Relaxed structures: I4/mmm In(101) on Pm-3m LaPd3(111)

13 cells of In(101) on 4 of LaPd3(111), with [35-3] along [10-1]; the film is strained by −0.8% and −1.4% in the plane and +1.9% along its normal. The learned potential PET-MAD placed the film on the substrate, for up to three pairs of terminations. DFT then relaxed up to 6 Å on each side of the interface, with the rest of the substrate held and the rest of the film rigid, and the same atoms of each slab alone.

The interface (In65La20Pd60), relaxed in r2SCAN+rVV10:
145
Lattice="11.8334 0 0 -5.9167 10.2481 0 0 0 38.4" pbc="T T F"
La -0.003 3.428 7.404
La 5.914 3.428 7.404
La -2.961 8.552 7.404
La 2.956 8.552 7.404
Pd 1.499 0.871 7.634
Pd 4.416 0.872 7.636
Pd 7.416 0.871 7.634
Pd 10.333 0.872 7.636
Pd 2.961 3.404 7.637
Pd 8.877 3.404 7.637
Pd -1.459 5.995 7.634
Pd 1.458 5.996 7.636
Pd 4.458 5.995 7.634
Pd 7.375 5.996 7.636
Pd 0.002 8.528 7.637
Pd 5.919 8.528 7.637
Pd -1.444 2.587 9.945
Pd 1.448 2.583 9.943
Pd 4.473 2.587 9.945
Pd 7.364 2.583 9.943
Pd 0 5.091 9.946
Pd 5.917 5.091 9.946
Pd -4.402 7.711 9.945
Pd -1.511 7.708 9.943
Pd 1.514 7.711 9.945
Pd 4.406 7.708 9.943
Pd -2.958 10.215 9.946
Pd 2.959 10.215 9.946
La 0.001 0.003 9.96
La 5.918 0.003 9.96
La -2.958 5.127 9.96
La 2.959 5.127 9.96
Pd 0 1.708 12.363
La 2.958 1.708 12.363
Pd 5.917 1.708 12.363
La 8.875 1.708 12.363
Pd -1.479 4.27 12.363
Pd 1.479 4.27 12.363
Pd 4.437 4.27 12.363
Pd 7.396 4.27 12.363
Pd -2.958 6.832 12.363
La 0 6.832 12.363
Pd 2.958 6.832 12.363
La 5.917 6.832 12.363
Pd -4.438 9.394 12.363
Pd -1.479 9.394 12.363
Pd 1.479 9.394 12.363
Pd 4.438 9.394 12.363
La 0.009 3.388 14.728
La -2.975 8.542 14.739
La 2.967 8.54 14.694
Pd -0.015 8.568 14.739
Pd 1.468 0.834 14.841
Pd 10.401 0.828 14.774
Pd 4.437 0.857 14.824
Pd 7.378 0.853 14.756
Pd 2.968 3.416 14.828
La 5.895 3.404 14.759
Pd 8.867 3.454 14.8
Pd -1.528 5.945 14.789
Pd 1.497 5.947 14.75
Pd 7.414 5.944 14.812
Pd 4.422 5.955 14.773
Pd 5.92 8.577 14.785
Pd 8.902 0.076 17.082
Pd 7.46 2.528 17.134
Pd 10.278 2.507 17.098
Pd -0.04 5.178 17.095
Pd -1.453 7.631 17.113
Pd 1.365 7.622 17.059
Pd 7.28 7.601 17.127
Pd 4.504 7.651 17.085
Pd 2.983 0.057 17.212
Pd 1.577 2.505 17.197
La 2.931 5.178 17.247
Pd 5.899 5.17 17.163
La 0.076 10.201 17.208
Pd 4.367 2.514 17.362
La 8.871 5.111 17.418
La -5.905 10.238 17.395
In 2.911 8.497 19.105
In -0.059 3.397 19.16
In -3.105 8.419 19.189
In 6.056 3.493 19.287
In -0.041 6.77 19.35
In 8.872 1.72 19.382
In 5.81 6.803 19.405
In 4.248 0.742 19.774
In 2.867 3.255 19.914
In 1.34 0.678 20.587
In 2.516 6.053 20.851
In 0.963 10.054 20.867
In 4.657 9.772 21.173
In -1.882 3.895 21.398
In -2.21 6.891 21.465
In 6.233 2.659 22.101
In 5.139 6.888 22.303
In 3.59 1.119 22.8
In 0.616 2.676 22.848
In 9.014 1.487 22.945
In 7.562 5.177 22.87
In 0.296 5.784 22.925
In -4.205 8.723 22.954
In 3.526 4.202 23.06
In 2.577 8.414 23.094
In -0.612 8.848 23.144
In 5.908 0.642 25.64
In 2.722 1.43 25.64
In -0.464 2.219 25.64
In 8.184 3.007 25.64
In 4.998 3.795 25.64
In 1.812 4.584 25.64
In -1.374 5.372 25.64
In 7.274 6.16 25.64
In 4.088 6.949 25.64
In 0.902 7.737 25.64
In -2.284 8.525 25.64
In 6.363 9.313 25.64
In 3.177 10.102 25.64
In 10.93 0.36 28.314
In 7.744 1.148 28.314
In 4.558 1.936 28.314
In 1.372 2.725 28.314
In -1.814 3.513 28.314
In 6.834 4.301 28.314
In 3.648 5.09 28.314
In 0.462 5.878 28.314
In -2.724 6.666 28.314
In 5.924 7.455 28.314
In 2.738 8.243 28.314
In -0.448 9.031 28.314
In -3.634 9.819 28.314
In 4.114 0.098 31.04
In 0.928 0.887 31.04
In 9.575 1.675 31.04
In 6.389 2.463 31.04
In 3.203 3.252 31.04
In 0.017 4.04 31.04
In 8.665 4.828 31.04
In 5.479 5.617 31.04
In 2.293 6.405 31.04
In -0.893 7.193 31.04
In -4.079 7.981 31.04
In 4.569 8.77 31.04
In 1.383 9.558 31.04

The strained slab of I4/mmm In(101) alone (In65), relaxed in r2SCAN+rVV10:
65
Lattice="11.8334 0 0 -5.9167 10.2481 0 0 0 24" pbc="T T F"
In 11.084 0.363 6.591
In 7.895 1.157 6.589
In 4.709 1.942 6.591
In 1.527 2.723 6.59
In -1.66 3.513 6.589
In 6.983 4.309 6.59
In 3.798 5.098 6.589
In 0.618 5.878 6.592
In -2.567 6.664 6.587
In 6.076 7.459 6.592
In 2.89 8.253 6.591
In -0.294 9.034 6.589
In -3.479 9.816 6.59
In 1.095 0.786 9.324
In 9.741 1.576 9.323
In 6.553 2.365 9.323
In 3.367 3.153 9.324
In 0.183 3.939 9.323
In 8.83 4.728 9.323
In 5.642 5.518 9.324
In 2.458 6.307 9.324
In -0.728 7.093 9.323
In -3.912 7.88 9.323
In 4.736 8.671 9.325
In 1.549 9.46 9.324
In -1.637 10.246 9.323
In 6.03 0.598 12
In 2.844 1.387 12
In -0.342 2.175 12
In 8.305 2.963 12
In 5.119 3.751 12
In 1.934 4.54 12
In -1.252 5.328 12
In 7.395 6.116 12
In 4.209 6.905 12
In 1.023 7.693 12
In -2.163 8.481 12
In -5.349 9.27 12
In 3.299 10.058 12
In 11.052 0.316 14.674
In 7.865 1.104 14.674
In 4.68 1.893 14.674
In 1.494 2.681 14.674
In -1.692 3.469 14.674
In 6.955 4.258 14.674
In 3.769 5.046 14.674
In 0.583 5.834 14.674
In -2.603 6.622 14.674
In 6.045 7.411 14.674
In 2.859 8.199 14.674
In -0.327 8.987 14.674
In -3.513 9.776 14.674
In 4.235 0.055 17.4
In 1.049 0.843 17.4
In 9.697 1.631 17.4
In 6.511 2.42 17.4
In 3.325 3.208 17.4
In 0.139 3.996 17.4
In 8.786 4.785 17.4
In 5.6 5.573 17.4
In 2.414 6.361 17.4
In -0.772 7.149 17.4
In -3.957 7.938 17.4
In 4.69 8.726 17.4
In 1.504 9.514 17.4
